Relaxed crystal structures

Hf3In (Pm-3m), relaxed in r2SCAN:
{"group": "Pm-3m", "cell": {"a": 4.413}, "sites": [["Hf", "3c", 0, 0.5, 0.5], ["In", "1a", 0, 0, 0]]}

HfTi2In (P4/mmm), relaxed in r2SCAN:
{"group": "P4/mmm", "cell": {"a": 4.323, "c": 4.154}, "sites": [["Ti", "2e", 0, 0.5, 0.5], ["Hf", "1c", 0.5, 0.5, 0], ["In", "1a", 0, 0, 0]]}
